Relaxed crystal structures

Gd4B3C4 (P2/m), relaxed in r2SCAN:
{"group": "P2/m", "cell": {"a": 3.653, "b": 3.658, "c": 11.975, "beta": 97.23}, "sites": [["Gd", "2m", 0.2404, 0, 0.3468], ["Gd", "2n", 0.3508, 0.5, 0.8648], ["B", "1a", 0, 0, 0], ["B", "2n", 0.1779, 0.5, 0.5494], ["C", "2m", 0.1366, 0, 0.1207], ["C", "2n", 0.2665, 0.5, 0.6719]]}

ScB3C (Pbam), relaxed in r2SCAN:
{"group": "Pbam", "cell": {"a": 5.114, "b": 10.965, "c": 3.484}, "sites": [["Sc", "4g", 0.135, 0.1492, 0], ["B", "4h", 0.4017, 0.0568, 0.5], ["C", "4h", 0.3131, 0.3125, 0.5], ["B", "4h", 0.3499, 0.4593, 0.5], ["B", "4h", 0.4989, 0.1993, 0.5]]}

Sc5B10C4 (P2/m), relaxed in r2SCAN:
{"group": "P2/m", "cell": {"a": 5.349, "b": 3.509, "c": 9.872, "beta": 98.33}, "sites": [["Sc", "2m", 0.4131, 0, 0.1606], ["Sc", "2m", 0.9516, 0, 0.3412], ["Sc", "1g", 0.5, 0, 0.5], ["C", "2n", 0.1201, 0.5, 0.0459], ["C", "2n", 0.7579, 0.5, 0.1984], ["B", "2n", 0.0683, 0.5, 0.1947], ["B", "2n", 0.6532, 0.5, 0.0367], ["B", "2n", 0.2915, 0.5, 0.3396], ["B", "2n", 0.6218, 0.5, 0.3358], ["B", "2n", 0.1693, 0.5, 0.5008]]}

CaB6C2 (Cmmm), relaxed in r2SCAN:
{"group": "Cmmm", "cell": {"a": 9.526, "b": 9.08, "c": 4.196}, "sites": [["Ca", "4i", 0, 0.2033, 0], ["C", "4h", 0.0747, 0, 0.5], ["C", "4j", 0, 0.4228, 0.5], ["B", "8m", 0.25, 0.25, 0.2049], ["B", "8q", 0.1745, 0.1405, 0.5], ["B", "8q", 0.1448, 0.3337, 0.5]]}

YB6C2 (Cmmm), relaxed in r2SCAN:
{"group": "Cmmm", "cell": {"a": 9.57, "b": 9.088, "c": 4.117}, "sites": [["Y", "4i", 0, 0.2028, 0], ["C", "4h", 0.0768, 0, 0.5], ["C", "4j", 0, 0.4199, 0.5], ["B", "8m", 0.25, 0.25, 0.202], ["B", "8q", 0.175, 0.1396, 0.5], ["B", "8q", 0.1427, 0.3334, 0.5]]}

Y3B10C4 (Amm2), no spin, relaxed in r2SCAN:
{"group": "Amm2", "cell": {"a": 3.892, "b": 16.565, "c": 5.468}, "sites": [["Y", "2a", 0, 0, 0.5], ["Y", "4d", 0, 0.1612, 0.0054], ["B", "4c", 0.1987, 0, 0.0011], ["B", "4e", 0.5, 0.0537, 0.1619], ["B", "4e", 0.5, 0.0534, 0.8371], ["B", "4e", 0.5, 0.1272, 0.6329], ["B", "4e", 0.5, 0.216, 0.3653], ["C", "4e", 0.5, 0.121, 0.3482], ["C", "4e", 0.5, 0.2226, 0.6619]]}

Ca3B10C4 (Amm2), no spin, relaxed in r2SCAN:
{"group": "Amm2", "cell": {"a": 3.993, "b": 16.577, "c": 5.51}, "sites": [["Ca", "2a", 0, 0, 0.5], ["Ca", "4d", 0, 0.1692, 0.0205], ["B", "4c", 0.2017, 0, 0.002], ["B", "4e", 0.5, 0.0534, 0.1671], ["B", "4e", 0.5, 0.0537, 0.8465], ["B", "4e", 0.5, 0.1276, 0.6368], ["B", "4e", 0.5, 0.2161, 0.3692], ["C", "4e", 0.5, 0.1204, 0.3573], ["C", "4e", 0.5, 0.2229, 0.6658]]}

CaB2C2 (I4/mcm), no spin, relaxed in r2SCAN:
{"group": "I4/mcm", "cell": {"a": 5.345, "c": 7.391}, "sites": [["Ca", "4a", 0, 0, 0.25], ["B", "8h", 0.3614, 0.8614, 0], ["C", "8h", 0.1596, 0.6596, 0]]}

Ce3B10C4 (Amm2), relaxed in r2SCAN:
{"group": "Amm2", "cell": {"a": 3.992, "b": 16.667, "c": 5.524}, "sites": [["Ce", "2a", 0, 0, 0.5], ["Ce", "4d", 0, 0.1629, 0.0097], ["B", "4c", 0.1987, 0, 0.0033], ["B", "4e", 0.5, 0.0537, 0.1648], ["B", "4e", 0.5, 0.0536, 0.8421], ["B", "4e", 0.5, 0.1272, 0.6363], ["B", "4e", 0.5, 0.2158, 0.3689], ["C", "4e", 0.5, 0.1204, 0.3528], ["C", "4e", 0.5, 0.2228, 0.6646]]}
